Relaxed structures from a DFT study of these cases:
- tetrakis(dimethylamido)hafnium adsorbed on a full inhibitor layer of 3-hexyne (bound by hexyne → C6H9* + H*; 2.6 per nm²) on bare C54-TiSi2(001)
- the reaction Hf(NMe2)4 → C8H23HfN4* + H* (by C-H scission; Hf(NMe2)4 = tetrakis(dimethylamido)hafnium) at a full inhibitor layer of 3-hexyne (bound by hexyne → C6H9* + H*; 2.6 per nm²) on bare C54-TiSi2(001)
- the reaction Hf(NMe2)4 → Hf(NMe2)3* + NMe2* (Hf(NMe2)4 = tetrakis(dimethylamido)hafnium) at a full inhibitor layer of 3-hexyne (bound by hexyne → C6H9* + H*; 2.6 per nm²) on bare C54-TiSi2(001)
- tetrakis(dimethylamido)hafnium adsorbed on a full inhibitor layer of 3-hexyne (bound by hexyne → C6H9* + H*; 2.6 per nm²), less one molecule per cell, on bare C54-TiSi2(001)
- the reaction Hf(NMe2)4 → C8H23HfN4* + H* (by C-H scission; Hf(NMe2)4 = tetrakis(dimethylamido)hafnium) at a full inhibitor layer of 3-hexyne (bound by hexyne → C6H9* + H*; 2.6 per nm²), less one molecule per cell, on bare C54-TiSi2(001)

They can include metastable forms and reference structures, such as a clean host or a free molecule. Learned potentials proposed many of the starting structures, and made any amorphous part.

A slab (C32H64HfN4Si64Ti32), relaxed in r2SCAN+rVV10 with the first 48 atoms held:
197
Lattice="12.5473 0 0 -1.763 12.492 0 0 0 30" pbc="T T F"
Si 4.962 0.254 6
Ti 2.242 0.781 6
Si 12.07 1.307 6
Si 9.447 1.816 6
Ti 6.727 2.342 6
Si 4.008 2.869 6
Si 1.384 3.377 6
Ti 11.212 3.904 6
Si 8.493 4.43 6
Si 5.869 4.939 6
Ti 3.15 5.465 6
Si 0.43 5.992 6
Si 10.354 6.5 6
Ti 7.634 7.027 6
Si 4.915 7.553 6
Si 2.292 8.062 6
Ti -0.428 8.588 6
Si 9.4 9.115 6
Si 6.776 9.623 6
Ti 4.057 10.15 6
Si 1.338 10.676 6
Si -1.286 11.184 6
Ti 8.542 11.711 6
Si 5.822 12.238 6
Ti 0 0 8.127
Si 9.828 0.527 8.127
Si 7.204 1.035 8.127
Ti 4.485 1.562 8.127
Si 1.765 2.088 8.127
Si 11.689 2.596 8.127
Ti 8.97 3.123 8.127
Si 6.25 3.65 8.127
Si 3.627 4.158 8.127
Ti 0.907 4.684 8.127
Si 10.735 5.211 8.127
Si 8.112 5.719 8.127
Ti 5.392 6.246 8.127
Si 2.673 6.773 8.127
Si 0.049 7.281 8.127
Ti 9.877 7.808 8.127
Si 7.158 8.334 8.127
Si 4.534 8.842 8.127
Ti 1.815 9.369 8.127
Si -0.905 9.896 8.127
Si 9.019 10.404 8.127
Ti 6.299 10.931 8.127
Si 3.58 11.457 8.127
Si 0.956 11.965 8.127
Si 3.516 0.519 10.241
Si 9.917 4.18 10.247
Si 1.808 5.718 10.24
Ti 3.605 7.794 10.242
Si 10.831 8.858 10.223
Ti 0.025 10.925 10.241
Ti 6.261 0.031 10.322
Si 0.888 1.009 10.256
Ti 10.76 1.559 10.26
Si 8.005 2.139 10.319
Si 5.392 2.622 10.327
Ti 2.661 3.132 10.274
Si 0.003 3.661 10.257
Ti 7.189 4.687 10.347
Si 4.426 5.196 10.263
Ti -0.841 6.242 10.262
Si 8.965 6.779 10.302
Si 6.363 7.229 10.32
Si 0.934 8.342 10.275
Ti 8.093 9.334 10.295
Si 5.389 9.877 10.277
Si 2.771 10.358 10.301
Si 9.841 11.476 10.288
Si 7.209 11.958 10.299
Si 2.995 1.675 12.32
Si 10.4 3.028 12.312
Si 3.938 6.385 12.314
Si 11.33 7.735 12.31
Si 11.002 0.255 12.418
Ti 8.419 0.803 12.447
Ti 0.379 2.248 12.356
Si 2.153 4.494 12.414
Si -0.298 4.813 12.382
Ti 9.656 5.585 12.418
Ti 1.409 7.057 12.392
Si 8.929 8.139 12.427
Si 0.412 9.617 12.366
Ti 10.416 10.203 12.395
Si 7.768 10.636 12.424
Si 4.92 11.137 12.365
Ti 2.231 11.644 12.43
Si -0.349 12.223 12.36
Si 5.399 1.218 12.474
Si 8.043 3.518 12.476
Ti 4.639 3.784 12.514
Si 6.272 5.847 12.455
Ti 5.967 8.581 12.465
Si 3.408 8.996 12.465
H 5.656 11.976 13.52
H 4.959 0.091 13.64
H 6.951 9.859 13.566
C 12.303 0.649 13.732
H 3.046 4.037 13.691
C 8.422 6.881 13.73
C 2.069 8.669 13.747
C 7.442 2.361 13.782
C 5.992 2.322 13.882
C 6.98 6.858 13.866
C 1.457 9.999 13.858
C -1.43 11.805 13.857
H 0.067 2.713 14.346
H 9.103 1.045 14.351
H 10.286 5.978 14.402
H 1.719 6.63 14.466
C 1.786 11.022 14.731
C -0.132 1.693 14.803
C 8.356 1.784 14.829
C 5.17 2.873 14.837
C 9.39 6.535 14.834
H 5.124 7.278 14.789
C 6.185 7.525 14.779
H -1.067 9.951 14.835
C 10.818 10.81 14.764
H 4.134 2.54 14.857
C 1.951 7.668 14.867
H 1.079 11.838 14.857
H 9.069 2.525 15.218
H 1.948 1.391 15.317
H 11.456 1.884 15.299
H 9.895 7.419 15.252
H 2.918 7.491 15.356
H -0.11 8.031 15.404
H 3.669 10.25 15.425
H 0.737 4.206 15.466
H 8.46 4.713 15.484
H 6.998 0.272 15.561
H -0.098 5.741 15.614
H 9.024 11.692 15.555
C 0.979 1.445 15.82
H 7.731 8.629 15.771
C 2.855 10.89 15.778
C 9.795 10.974 15.849
H 6.639 4.029 15.897
C 8.831 5.638 15.927
C 0.871 8.02 15.887
C 6.687 8.35 15.924
C 7.69 1.012 15.961
C 5.6 3.72 15.994
H 6.105 9.269 16.038
H 3.27 11.866 16.031
H 11.614 4.25 16.053
H 4.985 4.622 16.063
C 0.034 4.764 16.096
H 9.307 10.024 16.075
H 0.821 0.504 16.348
H 1.04 9.009 16.307
H 8.006 6.114 16.457
H 8.439 0.49 16.561
H 7.135 1.68 16.619
H 1.017 2.25 16.555
H 9.6 5.382 16.659
H 0.839 7.301 16.706
H 2.47 10.454 16.708
H 10.24 11.33 16.789
H 5.486 3.188 16.946
H 6.614 7.809 16.876
H 2.443 4.06 17.04
H 2.37 5.822 17.027
H 10.431 1.741 17.318
H 11.098 7.401 17.296
N 0.524 4.847 17.463
C 1.971 4.928 17.527
H 8.464 3.264 17.718
H 9.553 7.855 18.031
C 10.615 7.652 18.242
C 10.793 2.038 18.315
H 11.887 1.985 18.293
H 2.307 4.95 18.567
H 11.06 8.592 18.605
N 10.345 3.367 18.68
C 8.903 3.465 18.706
H 10.439 1.276 19.026
H 8.594 4.468 19.007
Hf 11.749 4.797 19.021
N 10.772 6.576 19.193
H 8.461 2.743 19.409
H 9.039 7.025 20.326
C 10.121 6.875 20.454
N 0.203 4.382 20.74
H 0.978 6.337 20.651
H 10.526 7.787 20.919
H 12.125 2.424 21.136
H 10.258 6.054 21.167
C 1.021 5.445 21.288
H 2.079 5.15 21.368
C 0.207 3.202 21.573
H 1.22 2.791 21.692
H 0.686 5.745 22.292
H -0.176 3.414 22.583

A slab (C32H64HfN4Si64Ti32), relaxed in r2SCAN+rVV10 with the first 48 atoms held:
197
Lattice="12.5473 0 0 -1.763 12.492 0 0 0 30" pbc="T T F"
Si 4.962 0.254 6
Ti 2.242 0.781 6
Si 12.07 1.307 6
Si 9.447 1.816 6
Ti 6.727 2.342 6
Si 4.008 2.869 6
Si 1.384 3.377 6
Ti 11.212 3.904 6
Si 8.493 4.43 6
Si 5.869 4.939 6
Ti 3.15 5.465 6
Si 0.43 5.992 6
Si 10.354 6.5 6
Ti 7.634 7.027 6
Si 4.915 7.553 6
Si 2.292 8.062 6
Ti -0.428 8.588 6
Si 9.4 9.115 6
Si 6.776 9.623 6
Ti 4.057 10.15 6
Si 1.338 10.676 6
Si -1.286 11.184 6
Ti 8.542 11.711 6
Si 5.822 12.238 6
Ti 0 0 8.127
Si 9.828 0.527 8.127
Si 7.204 1.035 8.127
Ti 4.485 1.562 8.127
Si 1.765 2.088 8.127
Si 11.689 2.596 8.127
Ti 8.97 3.123 8.127
Si 6.25 3.65 8.127
Si 3.627 4.158 8.127
Ti 0.907 4.684 8.127
Si 10.735 5.211 8.127
Si 8.112 5.719 8.127
Ti 5.392 6.246 8.127
Si 2.673 6.773 8.127
Si 0.049 7.281 8.127
Ti 9.877 7.808 8.127
Si 7.158 8.334 8.127
Si 4.534 8.842 8.127
Ti 1.815 9.369 8.127
Si -0.905 9.896 8.127
Si 9.019 10.404 8.127
Ti 6.299 10.931 8.127
Si 3.58 11.457 8.127
Si 0.956 11.965 8.127
Si 3.523 0.51 10.243
Si 9.914 4.185 10.244
Si 1.811 5.715 10.233
Ti 3.605 7.792 10.241
Si 10.826 8.866 10.223
Ti 0.024 10.925 10.243
Ti 6.263 0.026 10.328
Si 0.888 1.01 10.255
Ti 10.758 1.561 10.259
Si 8.003 2.139 10.32
Si 5.393 2.617 10.331
Ti 2.663 3.129 10.272
Si 0.001 3.664 10.254
Ti 7.188 4.689 10.346
Si 4.428 5.192 10.263
Ti -0.842 6.245 10.261
Si 8.964 6.783 10.304
Si 6.363 7.23 10.324
Si 0.93 8.343 10.269
Ti 8.09 9.338 10.299
Si 5.386 9.875 10.278
Si 2.773 10.356 10.303
Si 9.839 11.479 10.291
Si 7.212 11.96 10.3
Si 3.009 1.671 12.312
Ti 0.384 2.262 12.347
Si 10.401 3.033 12.303
Si 3.944 6.385 12.311
Si 11.325 7.743 12.3
Si 11.004 0.273 12.423
Si 2.162 4.496 12.405
Si -0.294 4.815 12.383
Ti 9.662 5.589 12.418
Ti 1.406 7.049 12.377
Si 8.929 8.143 12.434
Si 0.415 9.612 12.366
Ti 10.418 10.213 12.404
Si 7.768 10.643 12.433
Si 4.931 11.134 12.375
Ti 2.233 11.632 12.439
Si -0.339 12.23 12.358
Ti 8.414 0.805 12.454
Si 5.408 1.205 12.487
Si 8.043 3.528 12.471
Ti 4.643 3.779 12.518
Si 6.279 5.842 12.461
Ti 5.965 8.585 12.476
Si 3.395 8.986 12.467
H 5.644 11.989 13.54
H 6.957 9.857 13.574
H 4.946 0.082 13.661
C 12.299 0.686 13.732
H 3.051 4.033 13.687
C 8.43 6.878 13.737
C 2.055 8.637 13.747
C 7.457 2.381 13.787
C 6.007 2.313 13.889
C 6.987 6.857 13.871
C 1.448 9.971 13.872
C -1.421 11.844 13.858
H 9.083 1.007 14.345
H 0.051 2.776 14.317
H 10.311 6.01 14.405
H 1.715 6.559 14.364
C -0.095 1.749 14.784
C 8.396 1.814 14.814
C 5.177 2.873 14.833
C 9.405 6.545 14.842
H 5.131 7.279 14.796
C 6.192 7.529 14.78
C 1.902 7.588 14.817
H -1.047 9.996 14.845
C 10.836 10.853 14.772
C 1.79 10.977 14.757
H 4.148 2.52 14.866
H 1.103 11.809 14.892
H 2.008 1.406 15.108
H 9.163 2.539 15.117
H 2.845 7.4 15.346
H 9.892 7.436 15.264
H -0.184 7.953 15.253
H 11.528 1.924 15.351
H 3.634 10.116 15.445
H 8.505 4.705 15.499
H 9.05 11.744 15.569
H 6.981 0.454 15.725
C 1.098 1.523 15.703
H 6.595 4.156 15.807
C 0.759 7.845 15.795
H 7.735 8.652 15.755
C 2.853 10.794 15.802
C 8.871 5.635 15.938
C 6.698 8.359 15.921
C 9.827 11.032 15.866
C 7.772 1.141 16.029
C 5.594 3.758 15.965
H 6.105 9.27 16.042
H 4.906 4.603 16.065
H 9.344 10.086 16.117
H 3.317 11.746 16.064
H 0.972 0.619 16.3
H 1.239 2.367 16.381
H 0.927 8.759 16.367
H -0.142 4.425 16.451
H 8.048 6.101 16.48
H 0.655 7.012 16.489
H 8.525 0.572 16.579
H 7.344 1.881 16.705
H 2.308 4.644 16.716
H 9.66 5.39 16.652
H 2.442 10.372 16.729
H 10.288 11.409 16.788
H 5.581 3.225 16.923
H 6.642 7.817 16.873
H 3.551 0.922 17.099
C -0.237 4.439 17.553
H 0.177 11.568 17.612
H 11.742 1.252 17.799
H 11.444 3.829 17.822
C 2.123 4.715 17.802
H -0.465 5.478 17.837
H 2.016 5.784 18.045
C 3.535 1.133 18.18
N 0.959 3.955 18.205
H 3.775 2.194 18.307
H 3.023 4.36 18.315
H 10.18 1.733 18.478
H 4.356 0.558 18.637
C 11.1 1.165 18.688
C 0.186 11.901 18.664
H 10.821 0.104 18.775
N 2.257 0.816 18.783
H -0.795 11.683 19.095
H 0.929 11.278 19.186
Hf 1.094 2.346 19.474
N 11.785 1.649 19.871
H 10.045 2.11 20.977
H 1.168 4.943 20.991
C 10.978 1.534 21.063
N 1.975 3.011 21.18
H 10.696 0.489 21.26
H 3.001 1.24 21.636
C 1.818 4.372 21.658
H 2.785 4.895 21.714
H 11.528 1.905 21.928
C 2.875 2.252 22.024
H 3.87 2.72 22.081
H 1.377 4.399 22.665
H 2.495 2.177 23.054

A slab (C32H64HfN4Si64Ti32), relaxed in r2SCAN+rVV10 with the first 48 atoms held:
197
Lattice="12.5473 0 0 -1.763 12.492 0 0 0 30" pbc="T T F"
Si 4.962 0.254 6
Ti 2.242 0.781 6
Si 12.07 1.307 6
Si 9.447 1.816 6
Ti 6.727 2.342 6
Si 4.008 2.869 6
Si 1.384 3.377 6
Ti 11.212 3.904 6
Si 8.493 4.43 6
Si 5.869 4.939 6
Ti 3.15 5.465 6
Si 0.43 5.992 6
Si 10.354 6.5 6
Ti 7.634 7.027 6
Si 4.915 7.553 6
Si 2.292 8.062 6
Ti -0.428 8.588 6
Si 9.4 9.115 6
Si 6.776 9.623 6
Ti 4.057 10.15 6
Si 1.338 10.676 6
Si -1.286 11.184 6
Ti 8.542 11.711 6
Si 5.822 12.238 6
Ti 0 0 8.127
Si 9.828 0.527 8.127
Si 7.204 1.035 8.127
Ti 4.485 1.562 8.127
Si 1.765 2.088 8.127
Si 11.689 2.596 8.127
Ti 8.97 3.123 8.127
Si 6.25 3.65 8.127
Si 3.627 4.158 8.127
Ti 0.907 4.684 8.127
Si 10.735 5.211 8.127
Si 8.112 5.719 8.127
Ti 5.392 6.246 8.127
Si 2.673 6.773 8.127
Si 0.049 7.281 8.127
Ti 9.877 7.808 8.127
Si 7.158 8.334 8.127
Si 4.534 8.842 8.127
Ti 1.815 9.369 8.127
Si -0.905 9.896 8.127
Si 9.019 10.404 8.127
Ti 6.299 10.931 8.127
Si 3.58 11.457 8.127
Si 0.956 11.965 8.127
Si 3.491 0.525 10.242
Si 9.943 4.155 10.247
Si 1.805 5.737 10.216
Ti -0.835 6.241 10.235
Ti 3.604 7.807 10.231
Si 10.836 8.846 10.222
Ti 6.255 0.026 10.322
Ti 10.741 1.556 10.27
Si 7.992 2.135 10.3
Si 5.387 2.615 10.311
Ti 2.663 3.134 10.276
Si 0.018 3.618 10.298
Ti 7.188 4.69 10.335
Si 4.432 5.207 10.257
Si 8.967 6.764 10.288
Si 6.365 7.239 10.322
Si 0.928 8.346 10.272
Ti 8.096 9.335 10.305
Si 5.377 9.869 10.267
Si 2.766 10.366 10.306
Ti 0.007 10.942 10.252
Si 9.84 11.47 10.285
Si 7.207 11.974 10.263
Si 0.851 1.054 10.364
Si 3 1.674 12.315
Si 10.425 3.007 12.336
Si -0.287 4.884 12.312
Si 3.994 6.434 12.297
Si 11.358 7.713 12.306
Si 10.943 0.221 12.426
Ti 8.376 0.794 12.431
Si 8.049 3.52 12.428
Si 2.255 4.591 12.353
Ti 9.657 5.554 12.391
Ti 1.434 7.052 12.383
Si 8.952 8.076 12.398
Si 0.408 9.624 12.354
Ti 10.39 10.185 12.362
Si 7.667 10.692 12.382
Si 4.961 11.143 12.368
Ti 2.226 11.64 12.437
Si -0.379 12.214 12.388
Si 5.414 1.207 12.468
Ti 4.679 3.788 12.475
Si 6.309 5.844 12.452
Ti 5.986 8.59 12.495
Si 3.417 9.007 12.468
Ti 0.382 2.314 12.753
H 3.188 4.109 13.608
H 7.018 9.845 13.604
H 5.575 12.044 13.563
H 4.926 0.118 13.652
C 7.438 2.397 13.742
C 8.454 6.84 13.735
C 5.998 2.357 13.837
C 2.093 8.651 13.753
C 1.464 9.974 13.848
C 7.011 6.835 13.878
C -1.55 11.818 13.895
C 11.934 0.51 13.988
H 9.009 1.013 14.347
H 10.327 5.911 14.332
H 1.787 6.584 14.402
N 0.703 3.046 14.724
H -0.745 10.027 14.719
C 10.912 10.638 14.651
C 1.767 11.008 14.726
C 8.332 1.829 14.794
H 4.177 2.596 14.834
C 5.189 2.963 14.772
C 9.455 6.477 14.801
H 5.147 7.261 14.774
C 6.21 7.499 14.789
C 1.961 7.62 14.842
H 11.391 4.004 14.896
H 1.036 11.801 14.866
H 2.521 2.135 15.137
H 9.095 2.551 15.109
H 9.999 7.346 15.195
C 11.316 0.813 15.338
H 10.879 1.811 15.334
H -0.134 7.926 15.289
H 8.837 10.531 15.296
C 1.9 2.976 15.448
C -0.171 3.964 15.362
H 0.226 4.994 15.435
H 2.91 7.457 15.373
H 3.667 10.277 15.425
H 2.496 3.903 15.483
H 8.553 4.663 15.538
H 10.498 0.119 15.565
H 6.875 0.5 15.677
H 6.612 4.286 15.684
C 9.839 10.287 15.652
C 0.819 7.885 15.822
H 9.86 9.209 15.823
C 2.825 10.874 15.788
C 5.619 3.881 15.873
C 8.956 5.595 15.937
H 7.743 8.543 15.868
C 7.666 1.178 15.998
H 4.933 4.731 15.954
C 6.694 8.271 15.978
H 6.118 9.191 16.114
H 3.207 11.853 16.083
H 0.956 8.836 16.337
H 0.395 1.642 16.4
H -0.351 3.658 16.443
H -1.283 12.399 16.361
C 12.326 0.735 16.477
H 8.173 6.087 16.516
H 8.395 0.6 16.572
H 1.702 2.806 16.584
H 9.783 5.35 16.611
H 0.755 7.093 16.571
H 9.961 10.755 16.642
H 7.23 1.93 16.656
H 2.444 10.384 16.695
H 5.629 3.381 16.851
H 6.587 7.691 16.905
H 11.835 0.602 17.451
H 0.986 5.202 17.724
H 2.744 5.303 17.873
H 10.195 1.8 18.02
H 9.389 3.364 17.962
H 2.464 0.886 18.259
C 1.815 5.146 18.439
Hf 0.45 2.571 18.456
C 10 2.709 18.596
H -0.009 11.803 18.623
N 11.238 3.366 18.997
C 1.99 0.291 19.06
N 1.811 3.868 19.132
H 10.391 5.297 19.102
H 1.696 5.985 19.138
H 9.398 2.425 19.469
N 0.807 0.96 19.572
H 3.871 3.86 19.59
C 10.972 4.597 19.716
H 2.753 0.152 19.837
H -0.641 5.079 20.006
C 2.894 3.752 20.082
H 10.58 11.723 20.232
C 0.121 0.216 20.599
H 2.859 2.782 20.578
H 10.391 4.402 20.628
H 11.789 0.766 20.934
H 2.829 4.532 20.853
H 0.77 0.043 21.468

A slab (C32H64HfN4Si64Ti32), relaxed in r2SCAN+rVV10 with the first 48 atoms held:
197
Lattice="12.5473 0 0 -1.763 12.492 0 0 0 30" pbc="T T F"
Si 4.962 0.254 6
Ti 2.242 0.781 6
Si 12.07 1.307 6
Si 9.447 1.816 6
Ti 6.727 2.342 6
Si 4.008 2.869 6
Si 1.384 3.377 6
Ti 11.212 3.904 6
Si 8.493 4.43 6
Si 5.869 4.939 6
Ti 3.15 5.465 6
Si 0.43 5.992 6
Si 10.354 6.5 6
Ti 7.634 7.027 6
Si 4.915 7.553 6
Si 2.292 8.062 6
Ti -0.428 8.588 6
Si 9.4 9.115 6
Si 6.776 9.623 6
Ti 4.057 10.15 6
Si 1.338 10.676 6
Si -1.286 11.184 6
Ti 8.542 11.711 6
Si 5.822 12.238 6
Ti 0 0 8.127
Si 9.828 0.527 8.127
Si 7.204 1.035 8.127
Ti 4.485 1.562 8.127
Si 1.765 2.088 8.127
Si 11.689 2.596 8.127
Ti 8.97 3.123 8.127
Si 6.25 3.65 8.127
Si 3.627 4.158 8.127
Ti 0.907 4.684 8.127
Si 10.735 5.211 8.127
Si 8.112 5.719 8.127
Ti 5.392 6.246 8.127
Si 2.673 6.773 8.127
Si 0.049 7.281 8.127
Ti 9.877 7.808 8.127
Si 7.158 8.334 8.127
Si 4.534 8.842 8.127
Ti 1.815 9.369 8.127
Si -0.905 9.896 8.127
Si 9.019 10.404 8.127
Ti 6.299 10.931 8.127
Si 3.58 11.457 8.127
Si 0.956 11.965 8.127
Si 3.494 0.521 10.237
Si 9.943 4.156 10.248
Si 1.806 5.732 10.221
Ti -0.833 6.238 10.243
Ti 3.604 7.806 10.231
Si 10.836 8.845 10.226
Ti 6.256 0.028 10.324
Ti 10.737 1.559 10.264
Si 7.988 2.137 10.293
Si 5.385 2.616 10.314
Ti 2.662 3.134 10.278
Si 0.019 3.615 10.299
Ti 7.188 4.692 10.33
Si 4.433 5.203 10.253
Si 8.968 6.767 10.292
Si 6.365 7.241 10.318
Si 0.927 8.349 10.274
Ti 8.094 9.335 10.303
Si 5.375 9.873 10.264
Si 2.762 10.369 10.305
Ti 0.005 10.942 10.258
Si 9.842 11.469 10.285
Si 7.207 11.974 10.26
Si 0.85 1.055 10.363
Si 3.008 1.668 12.298
Si 10.433 3.006 12.337
Si -0.283 4.865 12.325
Si 3.989 6.424 12.288
Si 11.357 7.717 12.315
Si 10.933 0.22 12.407
Ti 8.371 0.798 12.425
Si 8.06 3.525 12.413
Si 2.247 4.588 12.373
Ti 9.663 5.557 12.396
Si 6.307 5.849 12.441
Ti 1.431 7.051 12.382
Si 8.956 8.082 12.403
Si 0.405 9.621 12.363
Ti 10.39 10.193 12.365
Si 7.668 10.691 12.379
Si 4.955 11.144 12.367
Ti 2.224 11.633 12.44
Si -0.374 12.217 12.395
Si 5.415 1.201 12.476
Ti 4.662 3.785 12.485
Ti 5.985 8.593 12.491
Si 3.415 9.014 12.462
Ti 0.391 2.305 12.77
H 3.159 4.105 13.646
H 7.008 9.854 13.601
H 5.576 12.043 13.561
H 4.92 0.116 13.656
C 7.436 2.413 13.725
C 8.454 6.844 13.735
C 5.998 2.369 13.823
C 2.105 8.645 13.753
C 7.01 6.844 13.865
C 1.465 9.963 13.855
C -1.544 11.827 13.902
C 11.916 0.503 13.97
H 8.991 1.02 14.333
H 10.309 5.876 14.347
H 1.812 6.566 14.367
N 0.787 2.9 14.728
H 5.142 7.274 14.75
C 10.915 10.653 14.671
C 1.78 11 14.731
C 8.325 1.847 14.777
C 5.206 3.009 14.755
C 9.444 6.465 14.807
C 6.204 7.517 14.768
C 2.001 7.594 14.824
H -0.747 10.036 14.759
H 4.209 2.621 14.881
H 1.049 11.792 14.89
H 2.502 1.738 14.971
H 11.635 4.106 15.013
H 9.093 2.566 15.083
H 10.844 1.837 15.249
H 10.005 7.326 15.196
H 8.816 10.545 15.222
C 11.244 0.826 15.285
H 0.622 4.927 15.338
H 2.964 7.413 15.319
C 1.949 2.562 15.431
C 0.092 3.961 15.416
H 6.493 4.607 15.363
H -0.074 7.92 15.354
H 3.719 10.305 15.35
H 10.401 0.153 15.469
H 2.632 3.411 15.603
H 8.507 4.671 15.555
C 9.8 10.303 15.627
H 6.867 0.532 15.685
C 5.666 4.021 15.76
C 0.896 7.83 15.85
H 9.814 9.226 15.8
C 2.872 10.865 15.758
C 8.924 5.599 15.946
H 7.732 8.549 15.866
C 7.665 1.209 15.991
H 4.856 4.722 15.986
C 6.679 8.285 15.963
H 6.109 9.21 16.093
H 3.234 11.848 16.067
H 0.48 0.103 16.222
H 1.081 8.751 16.403
C 12.162 0.739 16.513
H 1.732 2.237 16.518
H 0 3.749 16.501
H 8.143 6.109 16.512
H 8.397 0.635 16.567
H 7.244 1.973 16.645
H 9.737 5.345 16.631
H 0.841 7.002 16.561
H 9.869 10.771 16.621
H 5.992 3.588 16.715
H 2.541 10.338 16.665
H -0.073 1.757 16.779
H 6.556 7.706 16.888
H 4.979 1.582 17.155
H 0.249 10.77 17.248
H 11.643 0.269 17.354
H 3.657 2.68 17.549
H -1.046 9.721 17.813
C 4.293 1.888 17.953
Hf 1.52 0.749 18.227
C -0.24 10.381 18.156
N 3.508 0.762 18.435
H 3.384 11.92 18.4
H 0.505 9.77 18.683
H 4.89 2.326 18.766
N -0.74 11.464 18.991
C 2.597 12.27 19.079
H 11.444 1.467 19.293
H 2.015 11.41 19.408
N 0.887 2.148 19.505
H 11.606 3.217 19.502
C 12.015 2.245 19.808
H 10.198 10.408 19.852
H 4.851 0.215 19.959
H 2.716 3.054 19.986
H 1.329 4.161 19.956
C -1.471 11.001 20.145
C 1.656 3.147 20.222
H 10.737 11.847 20.744
H -0.844 10.364 20.784
H 11.831 2.126 20.884
H 1.536 3.033 21.307

A slab (C24H40Si64Ti32), relaxed in r2SCAN+rVV10 with the first 48 atoms held:
160
Lattice="12.5473 0 0 -1.763 12.492 0 0 0 25" pbc="T T F"
Si 4.962 0.254 6
Ti 2.242 0.781 6
Si 12.07 1.307 6
Si 9.447 1.816 6
Ti 6.727 2.342 6
Si 4.008 2.869 6
Si 1.384 3.377 6
Ti 11.212 3.904 6
Si 8.493 4.43 6
Si 5.869 4.939 6
Ti 3.15 5.465 6
Si 0.43 5.992 6
Si 10.354 6.5 6
Ti 7.634 7.027 6
Si 4.915 7.553 6
Si 2.292 8.062 6
Ti -0.428 8.588 6
Si 9.4 9.115 6
Si 6.776 9.623 6
Ti 4.057 10.15 6
Si 1.338 10.676 6
Si -1.286 11.184 6
Ti 8.542 11.711 6
Si 5.822 12.238 6
Ti 0 0 8.127
Si 9.828 0.527 8.127
Si 7.204 1.035 8.127
Ti 4.485 1.562 8.127
Si 1.765 2.088 8.127
Si 11.689 2.596 8.127
Ti 8.97 3.123 8.127
Si 6.25 3.65 8.127
Si 3.627 4.158 8.127
Ti 0.907 4.684 8.127
Si 10.735 5.211 8.127
Si 8.112 5.719 8.127
Ti 5.392 6.246 8.127
Si 2.673 6.773 8.127
Si 0.049 7.281 8.127
Ti 9.877 7.808 8.127
Si 7.158 8.334 8.127
Si 4.534 8.842 8.127
Ti 1.815 9.369 8.127
Si -0.905 9.896 8.127
Si 9.019 10.404 8.127
Ti 6.299 10.931 8.127
Si 3.58 11.457 8.127
Si 0.956 11.965 8.127
Si 3.52 0.511 10.247
Si 9.915 4.184 10.243
Si 1.811 5.714 10.233
Ti 3.605 7.793 10.241
Si 10.826 8.865 10.223
Ti 0.023 10.926 10.244
Ti 6.262 0.026 10.327
Si 0.888 1.01 10.26
Ti 10.758 1.561 10.264
Si 8.002 2.139 10.319
Si 5.394 2.615 10.329
Ti 2.664 3.127 10.271
Si 0.002 3.662 10.255
Ti 7.189 4.69 10.344
Si 4.431 5.19 10.26
Ti -0.841 6.244 10.26
Si 8.964 6.782 10.302
Si 6.363 7.232 10.324
Si 0.929 8.344 10.27
Ti 8.09 9.341 10.303
Si 5.382 9.875 10.275
Si 2.772 10.358 10.304
Si 9.841 11.479 10.286
Si 7.214 11.965 10.292
Si 3 1.673 12.319
Si 10.403 3.04 12.305
Si 3.942 6.381 12.304
Si 11.324 7.742 12.3
Si 11.015 0.263 12.424
Ti 0.384 2.259 12.357
Si 2.163 4.491 12.402
Si -0.293 4.814 12.381
Ti 9.66 5.587 12.416
Ti 1.408 7.046 12.376
Si 8.928 8.134 12.429
Si 0.405 9.613 12.365
Ti 10.408 10.215 12.401
Si 7.739 10.658 12.427
Si 4.944 11.14 12.371
Ti 2.229 11.628 12.444
Si -0.347 12.226 12.364
Ti 8.415 0.801 12.451
Si 5.4 1.204 12.483
Si 8.041 3.524 12.467
Ti 4.644 3.779 12.511
Si 6.277 5.844 12.455
Ti 5.969 8.591 12.48
Si 3.393 8.991 12.466
H 5.631 12.006 13.544
H 6.977 9.85 13.589
H 4.94 0.084 13.661
C 12.296 0.689 13.75
H 3.058 4.035 13.681
C 8.426 6.873 13.735
C 7.452 2.373 13.778
C 2.062 8.631 13.75
C 6.002 2.314 13.882
C 6.984 6.854 13.868
C 1.441 9.958 13.873
C -1.432 11.843 13.869
H 9.083 1.009 14.341
H 0.094 2.766 14.343
H 1.741 6.546 14.347
H 10.307 6.007 14.401
C -0.126 1.751 14.81
C 8.385 1.805 14.81
C 5.173 2.872 14.827
C 9.401 6.54 14.839
H 5.124 7.277 14.783
C 6.185 7.526 14.775
C 1.926 7.571 14.811
C 10.82 10.842 14.771
C 1.767 10.974 14.754
H 4.143 2.522 14.852
H -1.053 9.993 14.851
H 1.067 11.795 14.879
H 9.14 2.534 15.128
H 1.941 1.364 15.314
H 11.466 1.959 15.307
H 2.875 7.382 15.327
H 9.888 7.431 15.262
H -0.158 7.914 15.279
H 8.489 4.705 15.489
H 3.632 10.171 15.46
H 9.018 11.72 15.542
H 6.971 0.423 15.687
C 0.985 1.503 15.826
H 6.594 4.13 15.83
C 0.792 7.8 15.807
H 7.727 8.628 15.773
C 2.821 10.815 15.812
C 9.783 10.998 15.843
C 8.865 5.628 15.933
C 6.685 8.345 15.925
C 7.749 1.115 16.01
C 5.585 3.748 15.968
H 6.101 9.261 16.045
H 9.285 10.048 16.047
H 4.91 4.604 16.057
H 3.245 11.78 16.091
H 0.785 0.608 16.415
H 0.961 8.702 16.396
H 1.085 2.351 16.505
H 8.048 6.098 16.48
H 0.701 6.952 16.488
H 8.499 0.55 16.567
H 9.655 5.372 16.642
H 7.303 1.845 16.684
H 2.413 10.364 16.725
H 10.212 11.34 16.793
H 5.544 3.213 16.924
H 6.613 7.798 16.873
